Relaxed point defects in B11BeSi2MgLi (Cmc21)

Each is one defect in a periodic cell, named by the atoms that it adds and removes. Nearby atoms may have rearranged, and its site needn't be the most stable one. Unless it was free, the lattice is the bulk crystal's, which may come from another functional.

Li in place of one Mg atom (B176Be16Li17Mg15Si32, charge -1), relaxed in r2SCAN:
256
Lattice="0 11.3254 8.5306 0 11.3254 -8.5306 -12.2785 0 8.5306" pbc="T T T"
Mg 0.001 10.512 -5.587
Si -3.069 12.303 -5.276
B -3.069 10.207 -4.712
B -1.616 7.628 -4.519
B -1.45 13.287 -4.519
B -1.632 9.361 -3.968
B -1.435 15.02 -3.968
Be 0.001 12.344 -3.75
Si -6.14 10.236 -3.159
Si 0 10.238 -3.15
B -3.069 9.612 -2.957
Li 0.001 6.536 -2.872
Li -3.062 12.198 -2.871
B -4.058 8.058 -2.838
B -2.078 8.058 -2.835
B -5.148 13.718 -2.835
B -0.986 13.718 -2.834
B -5.148 8.056 -1.376
B -0.988 8.056 -1.373
B -4.056 13.718 -1.375
B -2.076 13.717 -1.374
B -0.987 19.384 -1.378
Mg -3.058 6.486 -1.32
Mg -6.14 12.142 -1.322
Mg -0.001 12.139 -1.301
Mg -3.062 17.81 -1.322
B 0.001 20.891 -1.267
B -6.137 9.56 -1.246
B -0.001 9.562 -1.236
B -3.067 15.222 -1.246
Si 0.001 4.687 -1.009
Si -9.207 10.349 -1.014
Si -3.066 10.349 -1.005
Si 0.001 16.016 -1.012
B -6.137 6.784 -0.446
B 0 6.781 -0.446
B -9.208 12.446 -0.446
B -3.065 12.446 -0.444
B -1.616 3.7 -0.253
B -7.589 9.366 -0.254
B -4.684 9.365 -0.255
B -7.755 15.026 -0.254
B -4.519 15.026 -0.254
B -1.614 15.026 -0.255
B -1.45 20.691 -0.259
B -1.448 9.362 -0.245
B -1.629 1.968 0.296
B -7.574 7.633 0.297
B -4.699 7.632 0.296
B -1.435 7.632 0.301
B -7.769 13.294 0.297
B -4.502 13.293 0.298
B -1.62 13.292 0.299
B -1.434 18.959 0.296
Be -3.068 4.643 0.511
Be -6.134 10.307 0.509
Be 0 10.303 0.54
Be -3.066 15.969 0.509
Si -3.069 6.75 1.108
Si -12.276 12.413 1.106
Si -6.136 12.412 1.11
Si -3.066 18.075 1.111
B -3.067 1.715 1.308
B -6.137 7.38 1.308
B -0.001 7.377 1.31
B -9.206 13.042 1.308
B -3.062 13.042 1.309
B -6.136 18.704 1.307
B -4.057 3.27 1.43
B -2.078 3.269 1.43
Li -6.128 4.791 1.39
B -11.287 8.937 1.426
B -7.125 8.936 1.43
B -5.143 8.933 1.427
B -0.979 8.929 1.447
Li -9.198 10.453 1.386
Li -2.918 10.461 1.406
B -10.195 14.596 1.431
B -8.217 14.596 1.43
B -4.054 14.596 1.43
B -2.073 14.596 1.427
Li -6.123 16.117 1.392
B -0.987 20.262 1.427
B -7.127 3.272 2.89
B -5.148 3.27 2.89
B -0.986 3.269 2.889
Mg -9.221 4.84 2.945
Mg -3.06 4.85 2.945
B -10.197 8.937 2.889
B -8.218 8.935 2.889
B -4.054 8.933 2.886
B -2.072 8.929 2.889
Mg -6.105 10.505 2.943
Li -0.04 10.468 2.937
B -11.287 14.593 2.891
B -7.126 14.596 2.889
B -5.145 14.595 2.891
B -0.982 14.604 2.889
Mg -9.209 16.179 2.944
Mg -3.05 16.163 2.945
B -4.06 20.262 2.888
B -2.079 20.261 2.889
B -6.138 1.766 3.019
B -9.209 7.431 3.02
B -3.071 7.427 3.02
B -12.276 13.089 3.019
B -6.135 13.091 3.02
B -3.067 18.757 3.019
Si -6.14 6.638 3.255
Si 0 6.639 3.257
Si -9.206 12.302 3.255
Si -3.062 12.303 3.257
Si -6.136 17.965 3.255
Si 0.001 17.969 3.256
B -6.137 4.543 3.82
B -9.207 10.207 3.82
B -3.061 10.201 3.818
B -12.275 15.867 3.82
B -6.136 15.867 3.82
B -7.591 1.963 4.011
B -4.686 1.962 4.012
B -10.661 7.629 4.012
B -7.756 7.626 4.011
B -4.523 7.623 4.011
B -1.619 7.625 4.011
B -10.824 13.285 4.013
B -7.588 13.288 4.011
B -4.682 13.285 4.011
B -1.443 13.292 4.008
B -7.754 18.949 4.011
B -4.52 18.953 4.01
B -7.576 3.697 4.563
B -4.701 3.694 4.563
B -10.646 9.362 4.563
B -7.771 9.36 4.563
B -4.505 9.357 4.56
B -1.631 9.358 4.562
B -10.839 15.018 4.564
B -7.575 15.02 4.562
B -4.7 15.02 4.564
B -1.435 15.022 4.564
B -7.776 20.682 4.557
B -4.507 20.687 4.56
Be -6.138 1.02 4.775
Be -9.21 6.685 4.776
Be -3.071 6.681 4.775
Be -6.137 12.345 4.776
Be -9.208 18.008 4.775
Be -3.069 18.01 4.775
Si -9.207 4.579 5.378
Si -3.068 4.574 5.376
Si -6.138 10.238 5.374
Si -9.206 15.9 5.376
Si -3.068 15.903 5.378
B -6.138 3.947 5.573
B -12.277 3.952 5.574
B -9.21 9.612 5.577
B -3.069 9.604 5.572
B -12.277 15.272 5.574
B -6.138 15.272 5.574
B -9.211 20.93 5.57
B -7.129 2.393 5.694
Li -6.133 6.539 5.656
B -10.199 8.059 5.695
B -8.219 8.057 5.695
B -4.062 8.052 5.693
B -2.083 8.056 5.694
Li -9.21 12.193 5.663
Li -3.026 12.191 5.652
B -11.288 13.717 5.699
B -7.127 13.718 5.695
B -5.147 13.717 5.696
B -0.979 13.718 5.694
Li -12.276 17.876 5.651
Li -6.141 17.866 5.655
B -10.195 19.383 5.692
B -8.215 19.378 5.693
B -10.2 2.395 7.154
B -8.219 2.392 7.154
Mg -9.221 6.486 7.209
B -11.292 8.055 7.157
B -7.126 8.054 7.154
B -5.148 8.052 7.154
Mg -6.139 12.14 7.208
Mg 0.001 12.108 7.191
B -10.198 13.717 7.159
B -8.219 13.717 7.156
B -4.056 13.717 7.154
B -2.075 13.719 7.154
Mg -9.221 17.811 7.207
B -11.289 19.384 7.152
B -7.127 19.382 7.154
B -9.208 3.898 7.286
B -6.136 9.557 7.282
B -9.208 15.223 7.285
B -3.068 15.223 7.286
Si -6.137 4.686 7.52
Si -9.203 10.343 7.534
Si -3.07 10.349 7.519
Si -6.137 16.014 7.52
B -6.138 6.781 8.085
B -9.208 12.447 8.091
B -3.066 12.445 8.083
B -12.277 18.111 8.084
B -10.659 3.702 8.278
B -10.834 9.359 8.285
B -7.588 9.362 8.276
B -4.686 9.361 8.276
B -10.66 15.029 8.275
B -7.756 15.026 8.276
B -4.52 15.026 8.277
B -10.826 20.69 8.272
B -10.644 1.969 8.827
B -10.843 7.632 8.832
B -7.574 7.631 8.826
B -4.699 7.629 8.827
B -10.653 13.295 8.832
B -7.77 13.295 8.83
B -4.504 13.292 8.828
B -10.839 18.959 8.826
Be -9.206 4.645 9.041
Be -6.137 10.303 9.037
Be -9.206 15.971 9.038
Be -12.276 21.632 9.034
Si -9.206 6.75 9.643
Si -6.138 12.408 9.64
Si -9.206 18.075 9.643
Si -12.275 12.385 9.661
B -9.21 13.048 9.842
B -12.275 18.707 9.838
Li -12.266 4.797 9.923
Li -9.549 10.538 9.936
Li -3.065 10.452 9.918
Li -12.267 16.115 9.921
B -11.306 8.927 9.98
B -7.131 8.932 9.957
B -5.148 8.933 9.96
B -10.199 14.601 9.958
B -8.218 14.599 9.96
B -10.207 8.93 11.418
B -8.226 8.934 11.41
B -11.292 14.604 11.421
Mg -6.2 10.503 11.468
B -12.275 13.099 11.543
B -9.206 7.43 11.551
Si -9.212 12.306 11.792
B -9.217 10.202 12.344
B -12.276 15.876 12.355
B -10.66 7.627 12.541
B -10.831 13.293 12.541
B -10.649 9.359 13.091
B -10.84 15.022 13.096
Be -12.277 12.338 13.288
Si -12.276 10.243 13.861
Li -9.232 12.194 14.185
B -11.296 13.718 14.227

One Li vacancy (B176Be16Li15Mg16Si32, charge -1), relaxed in r2SCAN:
255
Lattice="0 11.3254 8.5306 0 11.3254 -8.5306 -12.2785 0 8.5306" pbc="T T T"
Si 0 12.413 -7.421
B 0 13.084 -5.509
Si -3.071 12.299 -5.274
B -3.067 10.202 -4.708
B 0.001 15.864 -4.698
B -1.616 7.62 -4.517
B -1.452 13.283 -4.518
B -1.632 9.352 -3.965
B -1.433 15.016 -3.964
Be -0.001 12.337 -3.755
Si -6.135 10.238 -3.152
Si -0.001 10.232 -3.152
B -0.001 3.948 -2.952
B -3.068 9.606 -2.953
B -0.001 15.266 -2.95
Li 0.001 6.534 -2.872
Li -3.058 12.202 -2.872
B -4.061 8.054 -2.833
B -2.079 8.051 -2.831
B -5.15 13.717 -2.833
B -0.987 13.71 -2.836
B -0.989 8.048 -1.366
B -5.155 8.052 -1.375
B -4.058 13.717 -1.373
B -2.077 13.718 -1.373
B -0.979 19.375 -1.395
Mg -3.074 6.481 -1.317
Mg -6.141 12.142 -1.318
Mg -0.004 12.146 -1.317
Mg -2.925 17.798 -1.333
B -6.143 9.557 -1.243
B -0.001 9.553 -1.239
B -3.067 15.221 -1.245
B -0.002 20.881 -1.248
Si -0.002 4.684 -1
Si -3.069 10.347 -1.005
Si -9.211 10.35 -1.009
Si -0.002 16.042 -1.049
B -0.001 18.109 -0.465
B -6.146 6.782 -0.444
B -0.001 6.777 -0.431
B -9.209 12.445 -0.442
B -3.068 12.445 -0.442
B -1.619 3.699 -0.25
B -7.595 9.361 -0.252
B -4.691 9.361 -0.251
B -7.757 15.026 -0.25
B -4.52 15.026 -0.252
B -1.609 15.031 -0.255
B -1.451 20.687 -0.255
B -1.452 9.356 -0.246
B -1.633 1.968 0.299
B -7.581 7.627 0.297
B -4.706 7.628 0.298
B -1.433 7.623 0.31
B -7.771 13.294 0.301
B -4.505 13.294 0.3
B -1.629 13.295 0.3
B -1.431 18.961 0.293
Be -3.069 4.643 0.515
Be -6.142 10.303 0.512
Be 0.001 10.3 0.516
Be -3.068 15.969 0.509
Be 0 21.63 0.51
Si -3.073 6.749 1.116
Si -6.138 12.411 1.115
Si 0 12.407 1.116
Si -3.066 18.075 1.105
B -3.07 1.715 1.311
B -6.143 7.377 1.309
B 0.001 7.361 1.347
B -9.208 13.04 1.311
B -3.067 13.042 1.311
B -6.135 18.702 1.309
B 0 18.704 1.302
B -4.058 3.271 1.435
B -2.079 3.268 1.433
Li -6.129 4.792 1.394
B -11.291 8.934 1.43
B -7.131 8.93 1.431
B -5.152 8.931 1.431
B -0.987 8.925 1.439
Li -9.208 10.447 1.389
Li -3.053 10.447 1.397
B -10.2 14.594 1.433
B -8.22 14.596 1.434
B -4.057 14.597 1.432
B -2.077 14.597 1.43
Li -6.13 16.118 1.394
B -0.988 20.26 1.431
B -7.129 3.272 2.891
B -5.148 3.271 2.893
B -0.983 3.267 2.891
Mg -9.212 4.848 2.944
Mg -3.033 4.853 2.948
B -10.2 8.931 2.891
B -8.221 8.93 2.893
B -4.065 8.937 2.892
B -2.085 8.932 2.895
Mg -12.277 10.508 2.947
Mg -6.131 10.502 2.947
B -11.296 14.591 2.892
B -7.13 14.597 2.892
B -5.15 14.595 2.892
B -0.988 14.598 2.891
Mg -9.243 16.179 2.948
Mg -3.063 16.173 2.944
B -4.057 20.257 2.892
B -2.078 20.255 2.892
B -6.14 1.767 3.023
B -9.21 7.426 3.019
B -3.073 7.435 3.024
B -6.139 13.092 3.023
B 0 13.091 3.023
B -3.068 18.751 3.02
Si -6.14 6.639 3.257
Si -9.208 12.299 3.257
Si -3.069 12.304 3.257
Si -6.139 17.964 3.257
Si 0 17.961 3.25
B -6.138 4.543 3.822
B -9.211 10.202 3.822
B -3.073 10.208 3.822
B -6.139 15.868 3.822
B 0 15.869 3.821
B -7.592 1.964 4.014
B -4.687 1.961 4.014
B -10.663 7.622 4.012
B -7.758 7.622 4.014
B -4.524 7.627 4.016
B -1.623 7.63 4.02
B -10.827 13.282 4.013
B -7.592 13.288 4.013
B -4.687 13.287 4.015
B -1.452 13.289 4.014
B -4.521 18.949 4.014
B -7.755 18.951 4.016
B -7.577 3.696 4.565
B -4.701 3.695 4.566
B -10.648 9.353 4.565
B -7.775 9.356 4.566
B -4.512 9.36 4.564
B -1.637 9.356 4.566
B -10.846 15.015 4.566
B -7.579 15.022 4.565
B -4.703 15.02 4.565
B -1.438 15.022 4.565
B -7.768 20.684 4.565
B -4.505 20.682 4.566
Be -6.14 1.02 4.778
Be -9.211 6.681 4.778
Be -3.07 6.687 4.778
Be -6.141 12.345 4.778
Be -0.001 12.344 4.779
Be -9.211 18.013 4.778
Be -3.071 18.006 4.779
Si -9.209 4.575 5.379
Si -3.069 4.574 5.374
Si -6.144 10.238 5.379
Si -0.002 10.236 5.377
Si -9.211 15.899 5.373
Si -3.071 15.901 5.379
B -6.14 3.947 5.576
B -9.213 9.606 5.577
B -3.076 9.611 5.575
B -6.141 15.272 5.576
B -9.204 20.937 5.575
B -7.13 2.394 5.697
Li -6.107 6.539 5.661
B -10.201 8.052 5.698
B -8.22 8.053 5.699
B -4.059 8.056 5.701
B -2.082 8.063 5.697
Li -9.219 12.202 5.659
Li -3.067 12.192 5.66
B -11.293 13.71 5.696
B -7.13 13.718 5.697
B -5.151 13.718 5.699
B -0.99 13.719 5.698
Li -6.172 17.865 5.661
B -10.197 19.391 5.697
B -8.221 19.381 5.703
B -11.303 19.376 7.134
B -10.198 2.392 7.158
B -8.22 2.392 7.158
Mg -9.212 6.481 7.214
B -11.292 8.048 7.163
B -7.126 8.053 7.157
B -5.143 8.052 7.157
Mg -6.144 12.142 7.212
Mg -0.003 12.131 7.209
B -10.204 13.716 7.159
B -8.223 13.716 7.157
B -4.061 13.718 7.159
B -2.082 13.717 7.157
Mg -9.377 17.79 7.196
B -7.138 19.377 7.158
B -9.21 3.897 7.288
B -6.139 9.558 7.288
B -9.214 15.22 7.285
B -3.072 15.222 7.288
Si -6.138 4.687 7.523
Si -9.212 10.346 7.525
Si -3.07 10.35 7.522
Si -6.144 16.012 7.523
B -6.135 6.782 8.087
B -9.212 12.444 8.089
B -3.072 12.445 8.089
B -10.662 3.7 8.28
B -10.829 9.355 8.284
B -7.59 9.362 8.28
B -4.686 9.36 8.278
B -10.671 15.031 8.276
B -7.761 15.024 8.278
B -4.524 15.027 8.281
B -10.83 20.686 8.275
B -10.646 1.968 8.83
B -10.845 7.623 8.84
B -7.573 7.628 8.83
B -4.697 7.627 8.827
B -10.649 13.293 8.832
B -7.773 13.293 8.83
B -4.507 13.294 8.832
B -10.847 18.961 8.824
Be -9.208 4.643 9.045
Be -6.136 10.304 9.043
Be -9.209 15.968 9.04
Si -9.205 6.749 9.646
Si -6.14 12.411 9.645
Si -9.212 18.076 9.633
B -9.21 13.042 9.842
Li -9.206 10.447 9.928
Li -3.051 10.447 9.92
Li -12.27 16.112 9.885
Li -12.269 4.844 9.959
B -11.291 8.924 9.969
B -7.126 8.931 9.962
B -5.147 8.93 9.961
B -10.201 14.596 9.962
B -8.221 14.595 9.962
B -10.194 8.934 11.424
B -8.213 8.936 11.424
B -11.291 14.597 11.423
Mg -12.277 10.49 11.479
Mg -6.145 10.502 11.478
B -9.205 7.435 11.554
Si -9.209 12.304 11.788
Si -12.277 6.635 11.895
B -9.204 10.208 12.352
B -10.827 13.288 12.546
B -10.655 7.633 12.551
B -10.643 9.357 13.097
B -10.843 15.021 13.097
Li -9.21 12.192 14.191
B -11.291 13.718 14.23
